Relaxed crystal structures

HfVZn2 (P4/nmm), relaxed in r2SCAN:
{"group": "P4/nmm", "origin": 2, "cell": {"a": 3.039, "c": 13.681}, "sites": [["Hf", "2c", 0.25, 0.25, 0.198], ["V", "2c", 0.25, 0.25, 0.4507], ["Zn", "2c", 0.25, 0.25, 0.664], ["Zn", "2c", 0.25, 0.25, 0.9458]]}

HfVZn2 (R3m), relaxed in r2SCAN:
{"group": "R3m", "cell": {"a": 5.045, "c": 42.353}, "sites": [["Zn", "9b", 0.498, 0.502, 0], ["Zn", "9b", 0.4988, 0.5012, 0.1197], ["Zn", "9b", 0.5007, 0.4993, 0.2341], ["Zn", "3a", 0, 0, 0.6171], ["Hf", "3a", 0, 0, 0.2691], ["Hf", "3a", 0, 0, 0.9642], ["Hf", "3a", 0, 0, 0.7265], ["Hf", "3a", 0, 0, 0.393], ["Hf", "3a", 0, 0, 0.8438], ["V", "3a", 0, 0, 0.0333], ["V", "3a", 0, 0, 0.0874], ["V", "3a", 0, 0, 0.1519], ["V", "3a", 0, 0, 0.2032], ["V", "3a", 0, 0, 0.5111]]}

Hf2V2Zn3 (P6/mmm), relaxed in r2SCAN:
{"group": "P6/mmm", "cell": {"a": 5.019, "c": 5.091}, "sites": [["Zn", "3f", 0.5, 0, 0], ["Hf", "2d", "1/3", "2/3", 0.5], ["V", "2e", 0, 0, 0.2741]]}

HfVZn2 (P-4m2), relaxed in r2SCAN:
{"group": "P-4m2", "cell": {"a": 5.047, "c": 12.275}, "sites": [["V", "1a", 0, 0, 0], ["V", "4k", 0.2337, 0.5, 0.1035], ["Zn", "2g", 0, 0.5, 0.909], ["Zn", "4k", 0.2593, 0.5, 0.7258], ["Zn", "4j", 0.2518, 0, 0.4249], ["Hf", "2e", 0, 0, 0.2085], ["Hf", "2g", 0, 0.5, 0.3445], ["Hf", "1c", 0.5, 0.5, 0.5]]}

HfV2Zn4 (P-6m2), relaxed in r2SCAN:
{"group": "P-6m2", "cell": {"a": 4.867, "c": 5.258}, "sites": [["Zn", "3j", 0.4989, 0.5011, 0], ["Hf", "1d", "1/3", "2/3", 0.5], ["Zn", "1f", "2/3", "1/3", 0.5], ["V", "2g", 0, 0, 0.2657]]}

HfVZn2 (R3m), relaxed in r2SCAN:
{"group": "R3m", "cell": {"a": 5.018, "c": 42.959}, "sites": [["Zn", "9b", 0.4981, 0.5019, 0], ["Zn", "9b", 0.5001, 0.4999, 0.1181], ["Zn", "9b", 0.5016, 0.4984, 0.2364], ["Zn", "3a", 0, 0, 0.6182], ["Hf", "3a", 0, 0, 0.9634], ["Hf", "3a", 0, 0, 0.7254], ["Hf", "3a", 0, 0, 0.3922], ["Hf", "3a", 0, 0, 0.8439], ["Hf", "3a", 0, 0, 0.5107], ["V", "3a", 0, 0, 0.0325], ["V", "3a", 0, 0, 0.0862], ["V", "3a", 0, 0, 0.1506], ["V", "3a", 0, 0, 0.2049], ["V", "3a", 0, 0, 0.2727]]}

HfVZn2 (P3m1), relaxed in r2SCAN:
{"group": "P3m1", "cell": {"a": 5.104, "c": 8.542}, "sites": [["V", "1a", 0, 0, 0], ["V", "1a", 0, 0, 0.499], ["V", "1b", "1/3", "2/3", 0.0496], ["Hf", "1b", "1/3", "2/3", 0.4237], ["Hf", "1c", "2/3", "1/3", 0.5582], ["Hf", "1c", "2/3", "1/3", 0.947], ["Zn", "3d", 0.8298, 0.1702, 0.248], ["Zn", "3d", 0.1698, 0.8302, 0.7493]]}

HfVZn2 (Imm2), relaxed in r2SCAN:
{"group": "Imm2", "cell": {"a": 5.059, "b": 5.006, "c": 24.758}, "sites": [["Zn", "4c", 0.2508, 0, 0], ["Zn", "4d", 0, 0.2636, 0.0737], ["Zn", "2a", 0, 0, 0.1602], ["Zn", "4d", 0, 0.249, 0.2501], ["Zn", "2b", 0, 0.5, 0.3392], ["Zn", "4d", 0, 0.238, 0.4267], ["V", "2a", 0, 0, 0.5397], ["V", "4c", 0.2273, 0, 0.664], ["V", "4c", 0.2754, 0, 0.3385], ["Hf", "2b", 0, 0.5, 0.6034], ["Hf", "2b", 0, 0.5, 0.7203], ["Hf", "2a", 0, 0, 0.7791], ["Hf", "2a", 0, 0, 0.8935], ["Hf", "2b", 0, 0.5, 0.9633]]}

HfVZn2 (R3m), relaxed in r2SCAN:
{"group": "R3m", "cell": {"a": 5.02, "c": 85.874}, "sites": [["Zn", "9b", 0.5023, 0.4977, 0], ["Zn", "9b", 0.4999, 0.5001, 0.059], ["Zn", "9b", 0.5, 0.5, 0.1183], ["Zn", "9b", 0.5, 0.5, 0.1776], ["Zn", "9b", 0.4981, 0.5019, 0.2366], ["Zn", "9b", 0.5, 0.5, 0.6184], ["Zn", "3a", 0, 0, 0.9273], ["Zn", "3a", 0, 0, 0.3093], ["V", "3a", 0, 0, 0.0161], ["V", "3a", 0, 0, 0.043], ["V", "3a", 0, 0, 0.0752], ["V", "3a", 0, 0, 0.102], ["V", "3a", 0, 0, 0.1346], ["V", "3a", 0, 0, 0.1613], ["V", "3a", 0, 0, 0.1939], ["V", "3a", 0, 0, 0.2209], ["V", "3a", 0, 0, 0.2553], ["V", "3a", 0, 0, 0.636], ["Hf", "3a", 0, 0, 0.6002], ["Hf", "3a", 0, 0, 0.9817], ["Hf", "3a", 0, 0, 0.3626], ["Hf", "3a", 0, 0, 0.422], ["Hf", "3a", 0, 0, 0.4813], ["Hf", "3a", 0, 0, 0.5405], ["Hf", "3a", 0, 0, 0.6962], ["Hf", "3a", 0, 0, 0.7553], ["Hf", "3a", 0, 0, 0.8146], ["Hf", "3a", 0, 0, 0.8739]]}

HfVZn2 (R-3m), relaxed in r2SCAN:
{"group": "R-3m", "cell": {"a": 5.017, "c": 85.971}, "sites": [["Zn", "9e", 0.5, 0, 0], ["Zn", "9d", 0.5, 0, 0.5], ["Zn", "18h", 0.4984, 0.5016, 0.0591], ["Zn", "18h", 0.5019, 0.4981, 0.4409], ["Zn", "6c", 0, 0, 0.25], ["V", "6c", 0, 0, 0.0163], ["V", "6c", 0, 0, 0.0433], ["V", "6c", 0, 0, 0.0772], ["V", "6c", 0, 0, 0.4841], ["V", "6c", 0, 0, 0.4571], ["Hf", "6c", 0, 0, 0.4226], ["Hf", "6c", 0, 0, 0.3629], ["Hf", "6c", 0, 0, 0.3037], ["Hf", "6c", 0, 0, 0.1963], ["Hf", "6c", 0, 0, 0.1371]]}

HfVZn2 (R3m), no spin, relaxed in r2SCAN:
{"group": "R3m", "cell": {"a": 5.034, "c": 41.961}, "sites": [["Zn", "9b", 0.4967, 0.5033, 0], ["Zn", "9b", 0.5001, 0.4999, 0.1191], ["Zn", "9b", 0.502, 0.498, 0.2379], ["Zn", "3a", 0, 0, 0.6188], ["Hf", "3a", 0, 0, 0.9649], ["Hf", "3a", 0, 0, 0.7259], ["Hf", "3a", 0, 0, 0.3929], ["Hf", "3a", 0, 0, 0.8453], ["Hf", "3a", 0, 0, 0.5118], ["V", "3a", 0, 0, 0.0351], ["V", "3a", 0, 0, 0.0849], ["V", "3a", 0, 0, 0.1532], ["V", "3a", 0, 0, 0.2048], ["V", "3a", 0, 0, 0.2709]]}

HfVZn2 (Fm-3m), relaxed in r2SCAN:
{"group": "Fm-3m", "cell": {"a": 6.361}, "sites": [["Hf", "4a", 0, 0, 0], ["V", "4b", 0.5, 0.5, 0.5], ["Zn", "8c", 0.25, 0.25, 0.25]]}

HfVZn2 (Pmn21), relaxed in r2SCAN:
{"group": "Pmn2_1", "cell": {"a": 5.128, "b": 16.685, "c": 8.866}, "sites": [["Hf", "2a", 0, 0.0873, 0], ["Hf", "2a", 0, 0.1584, 0.3431], ["Hf", "2a", 0, 0.4011, 0.6611], ["Hf", "2a", 0, 0.5973, 0.6781], ["Hf", "2a", 0, 0.6581, 0.3354], ["Hf", "2a", 0, 0.8434, 0.3257], ["V", "2a", 0, 0.1279, 0.6675], ["V", "2a", 0, 0.2495, 0.8271], ["V", "2a", 0, 0.3388, 0.342], ["V", "2a", 0, 0.8997, 0.0048], ["V", "4b", 0.2497, 0.2488, 0.586], ["Zn", "2a", 0, 0.0022, 0.4975], ["Zn", "2a", 0, 0.375, 0.0052], ["Zn", "2a", 0, 0.4957, 0.1768], ["Zn", "2a", 0, 0.6224, 0.003], ["Zn", "2a", 0, 0.7514, 0.8306], ["Zn", "2a", 0, 0.8787, 0.6679], ["Zn", "4b", 0.2438, 1.0002, 0.254], ["Zn", "4b", 0.2433, 0.5004, 0.4184], ["Zn", "4b", 0.2488, 0.2475, 0.0842]]}
